Relaxed structures from a DFT study of these cases:
- HfCl4 adsorbed on a full inhibitor layer of bis(dimethylamino)dimethylsilane (bound by SiMe2(NMe2)2 → SiC6H17N2* + ½ H2; 1.9 per nm²) on bare Ru(0001)
- the reaction HfCl4 → HfCl3* + Cl* at a full inhibitor layer of bis(dimethylamino)dimethylsilane (bound by SiMe2(NMe2)2 → SiC6H17N2* + ½ H2; 1.9 per nm²) on bare Ru(0001)
- the reaction [C6H17N2Si]* + HfCl4 → Cl* + [C6H17N2Si]HfCl3* at a full inhibitor layer of bis(dimethylamino)dimethylsilane (bound by SiMe2(NMe2)2 → SiC6H17N2* + ½ H2; 1.9 per nm²) on bare Ru(0001)
- HfCl4 adsorbed on a full inhibitor layer of bis(dimethylamino)dimethylsilane (bound by SiMe2(NMe2)2 → SiC6H17N2* + ½ H2; 1.9 per nm²), less one molecule per cell, on bare Ru(0001)
- the reaction HfCl4 → HfCl3* + Cl* at a full inhibitor layer of bis(dimethylamino)dimethylsilane (bound by SiMe2(NMe2)2 → SiC6H17N2* + ½ H2; 1.9 per nm²), less one molecule per cell, on bare Ru(0001)

They can include metastable forms and reference structures, such as a clean host or a free molecule. Learned potentials proposed many of the starting structures, and made any amorphous part.

A slab (C12Cl4H34HfN4Ru100Si2), relaxed in r2SCAN+rVV10 with the first 50 atoms held:
157
Lattice="13.485 0 0 -6.7425 11.6784 0 0 0 25" pbc="T T F"
Ru 0 1.557 6
Ru 2.697 1.557 6
Ru 5.394 1.557 6
Ru 8.091 1.557 6
Ru 10.788 1.557 6
Ru -1.349 3.893 6
Ru 1.348 3.893 6
Ru 4.045 3.893 6
Ru 6.742 3.893 6
Ru 9.439 3.893 6
Ru -2.697 6.229 6
Ru 0 6.229 6
Ru 2.697 6.229 6
Ru 5.394 6.229 6
Ru 8.091 6.229 6
Ru -4.046 8.564 6
Ru -1.349 8.564 6
Ru 1.348 8.564 6
Ru 4.045 8.564 6
Ru 6.742 8.564 6
Ru -5.394 10.9 6
Ru -2.697 10.9 6
Ru 0 10.9 6
Ru 2.697 10.9 6
Ru 5.394 10.9 6
Ru 1.348 0.779 8.126
Ru 4.045 0.779 8.126
Ru 6.742 0.779 8.126
Ru 9.439 0.779 8.126
Ru 12.136 0.779 8.126
Ru 0 3.114 8.126
Ru 2.697 3.114 8.126
Ru 5.394 3.114 8.126
Ru 8.091 3.114 8.126
Ru 10.788 3.114 8.126
Ru -1.349 5.45 8.126
Ru 1.348 5.45 8.126
Ru 4.045 5.45 8.126
Ru 6.742 5.45 8.126
Ru 9.439 5.45 8.126
Ru -2.697 7.786 8.126
Ru 0 7.786 8.126
Ru 2.697 7.786 8.126
Ru 5.394 7.786 8.126
Ru 8.091 7.786 8.126
Ru -4.046 10.121 8.126
Ru -1.349 10.121 8.126
Ru 1.348 10.121 8.126
Ru 4.045 10.121 8.126
Ru 6.742 10.121 8.126
Ru 2.69 1.557 10.245
Ru 5.39 1.558 10.25
Ru 8.094 1.564 10.234
Ru 10.8 1.56 10.248
Ru 9.44 3.885 10.25
Ru -2.693 6.224 10.232
Ru -1.357 8.566 10.246
Ru 1.345 8.563 10.241
Ru 6.745 8.569 10.245
Ru -5.398 10.905 10.248
Ru 0.004 10.894 10.224
Ru 2.696 10.896 10.242
Ru -0.007 1.557 10.275
Ru -1.346 3.877 10.254
Ru 1.346 3.889 10.26
Ru 4.059 3.893 10.263
Ru 6.73 3.901 10.272
Ru -0.013 6.232 10.261
Ru 2.709 6.228 10.262
Ru 5.399 6.216 10.252
Ru 8.089 6.231 10.261
Ru -4.038 8.577 10.26
Ru 4.047 8.56 10.26
Ru -2.708 10.897 10.252
Ru 5.393 10.903 10.255
Ru 6.753 0.742 12.269
Ru 1.379 0.777 12.281
Ru 4.046 0.769 12.289
Ru 9.404 0.763 12.261
Ru 2.695 3.083 12.277
Ru 8.103 3.112 12.269
Ru 10.744 3.128 12.343
Ru 1.35 5.445 12.263
Ru -1.37 5.471 12.283
Ru 9.446 5.473 12.282
Ru -2.712 7.751 12.316
Ru 2.672 7.81 12.309
Ru 5.394 7.814 12.281
Ru 8.122 7.801 12.276
Ru 1.336 10.144 12.295
Ru 4.047 10.102 12.272
Ru 6.732 10.102 12.28
Ru -1.333 10.167 12.293
Ru 12.113 0.738 12.377
Ru 0.018 3.106 12.382
Ru 5.402 3.075 12.378
Ru 4.024 5.443 12.35
Ru 6.769 5.49 12.383
Ru -0.007 7.792 12.359
Ru -4.047 10.123 12.407
Cl 1.333 7.887 14.394
H 7.71 2.869 14.5
C 10.512 3.201 14.485
C 3.846 5.406 14.496
H 5.466 7.485 14.481
N 11.942 0.614 14.634
N 5.603 2.995 14.637
N -0.063 3.205 14.649
H -1.086 5.089 14.601
Hf -2.006 9.093 14.635
H 9.799 0.549 14.663
H 0.684 5.184 14.74
N 6.732 5.755 14.655
H 7.216 7.813 14.692
H 3.864 10.648 14.681
H 4.612 1.137 14.796
H 6.88 1.319 14.756
H 9.602 2.712 14.84
H 2.972 4.846 14.833
H 6.141 10.421 14.807
H 0.501 0.109 14.907
H 10.488 4.23 14.857
H 8.793 6.157 14.868
H 3.69 6.422 14.868
H 1.429 1.721 14.962
C 6.883 2.383 15.025
H 1.975 3.387 14.966
C 6.389 7.157 14.988
Cl -4.143 10.164 15.017
C 10.661 0.001 15.06
H 3.579 2.55 15.055
C -0.203 4.625 15.054
C 4.56 2.136 15.246
Si 11.945 2.333 15.177
H 8.346 4.485 15.221
Si 5.372 4.7 15.185
C 6.261 11.439 15.205
C 1.172 2.727 15.287
C 8.03 5.514 15.325
Cl -0.631 10.474 16.02
H 7.059 2.456 16.109
H -0.295 4.732 16.142
Cl -2.196 7.175 16.065
H 6.231 7.284 16.069
H 3.842 11.64 16.155
H 4.721 2.026 16.326
H 6.196 11.395 16.3
H 1.107 2.767 16.383
H 7.97 5.767 16.391
C 11.975 2.292 17.056
C 5.429 4.654 17.064
H 11.047 1.851 17.429
H -0.681 1.734 17.495
H -1.474 3.31 17.452
H 6.3 4.143 17.48
H 4.536 4.16 17.452
H 5.423 5.67 17.467

A slab (C12Cl4H34HfN4Ru100Si2), relaxed in r2SCAN+rVV10 with the first 50 atoms held:
157
Lattice="13.485 0 0 -6.7425 11.6784 0 0 0 25" pbc="T T F"
Ru 0 1.557 6
Ru 2.697 1.557 6
Ru 5.394 1.557 6
Ru 8.091 1.557 6
Ru 10.788 1.557 6
Ru -1.349 3.893 6
Ru 1.348 3.893 6
Ru 4.045 3.893 6
Ru 6.742 3.893 6
Ru 9.439 3.893 6
Ru -2.697 6.229 6
Ru 0 6.229 6
Ru 2.697 6.229 6
Ru 5.394 6.229 6
Ru 8.091 6.229 6
Ru -4.046 8.564 6
Ru -1.349 8.564 6
Ru 1.348 8.564 6
Ru 4.045 8.564 6
Ru 6.742 8.564 6
Ru -5.394 10.9 6
Ru -2.697 10.9 6
Ru 0 10.9 6
Ru 2.697 10.9 6
Ru 5.394 10.9 6
Ru 1.348 0.779 8.126
Ru 4.045 0.779 8.126
Ru 6.742 0.779 8.126
Ru 9.439 0.779 8.126
Ru 12.136 0.779 8.126
Ru 0 3.114 8.126
Ru 2.697 3.114 8.126
Ru 5.394 3.114 8.126
Ru 8.091 3.114 8.126
Ru 10.788 3.114 8.126
Ru -1.349 5.45 8.126
Ru 1.348 5.45 8.126
Ru 4.045 5.45 8.126
Ru 6.742 5.45 8.126
Ru 9.439 5.45 8.126
Ru -2.697 7.786 8.126
Ru 0 7.786 8.126
Ru 2.697 7.786 8.126
Ru 5.394 7.786 8.126
Ru 8.091 7.786 8.126
Ru -4.046 10.121 8.126
Ru -1.349 10.121 8.126
Ru 1.348 10.121 8.126
Ru 4.045 10.121 8.126
Ru 6.742 10.121 8.126
Ru 2.689 1.557 10.244
Ru 8.095 1.564 10.235
Ru 10.8 1.56 10.25
Ru 9.44 3.887 10.25
Ru -2.695 6.223 10.23
Ru 5.401 6.215 10.25
Ru -1.35 8.564 10.248
Ru 1.348 8.565 10.232
Ru 6.746 8.57 10.243
Ru -5.399 10.906 10.246
Ru 0.006 10.899 10.228
Ru 2.692 10.9 10.242
Ru -0.006 1.558 10.274
Ru 5.392 1.557 10.252
Ru -1.347 3.878 10.254
Ru 1.345 3.888 10.253
Ru 4.059 3.893 10.261
Ru 6.731 3.901 10.272
Ru -0.01 6.234 10.266
Ru 2.707 6.223 10.263
Ru 8.089 6.23 10.263
Ru -4.038 8.579 10.258
Ru 4.048 8.559 10.258
Ru -2.709 10.895 10.255
Ru 5.397 10.905 10.255
Ru 6.752 0.744 12.271
Ru 1.374 0.78 12.28
Ru 4.044 0.772 12.289
Ru 9.403 0.769 12.265
Ru 2.693 3.087 12.273
Ru 8.102 3.114 12.27
Ru 10.743 3.134 12.34
Ru 1.346 5.443 12.267
Ru 4.02 5.447 12.348
Ru -1.366 5.48 12.282
Ru 9.443 5.472 12.282
Ru -2.709 7.751 12.315
Ru 2.683 7.795 12.298
Ru 5.396 7.814 12.278
Ru 8.125 7.802 12.274
Ru 1.334 10.119 12.324
Ru 4.065 10.105 12.264
Ru 6.728 10.104 12.28
Ru -1.347 10.165 12.3
Ru 12.115 0.748 12.376
Ru 0.017 3.116 12.382
Ru 5.4 3.076 12.375
Ru 6.766 5.489 12.384
Ru -0.009 7.794 12.362
Ru -4.053 10.126 12.408
Cl 1.412 8.479 14.293
H 7.691 2.887 14.504
C 10.503 3.253 14.478
C 3.815 5.425 14.492
H 5.438 7.497 14.463
H 9.752 0.622 14.571
N 11.898 0.653 14.634
N 5.584 3.012 14.636
H -1.073 5.118 14.633
Hf -2.113 9.113 14.637
N -0.066 3.226 14.651
H 0.698 5.202 14.718
N 6.707 5.771 14.657
H 7.186 7.83 14.69
H 3.798 10.706 14.661
H 4.606 1.148 14.796
H 6.861 1.339 14.771
H 9.589 2.777 14.839
H 10.489 4.287 14.839
H 2.947 4.854 14.825
H 6.064 10.447 14.838
H 1.407 1.72 14.943
H 8.766 6.175 14.881
H 3.652 6.44 14.87
H 0.433 0.121 14.994
C 10.592 0.067 15.015
C 6.863 2.405 15.033
H 3.559 2.556 15.029
H 1.971 3.381 14.974
C 6.358 7.174 14.98
Cl -4.261 10.154 15.003
C -0.184 4.645 15.062
C 4.54 2.15 15.238
Si 11.927 2.373 15.173
H 8.316 4.507 15.246
Si 5.344 4.719 15.181
C 6.178 11.46 15.246
C 1.161 2.724 15.284
C 8 5.537 15.339
Cl -0.801 10.534 16.045
H 10.46 0.056 16.106
H 7.037 2.486 16.116
Cl -2.196 7.189 16.069
H 6.186 7.306 16.058
H -0.242 4.749 16.153
H 4.687 2.049 16.32
H 6.064 11.415 16.337
H 1.094 2.75 16.38
H 7.932 5.799 16.402
C 11.954 2.333 17.053
C 5.391 4.672 17.059
H 11.042 1.863 17.428
H -1.527 3.353 17.446
H 4.498 4.173 17.443
H -0.685 1.802 17.494
H 6.262 4.165 17.48
H 5.378 5.687 17.463
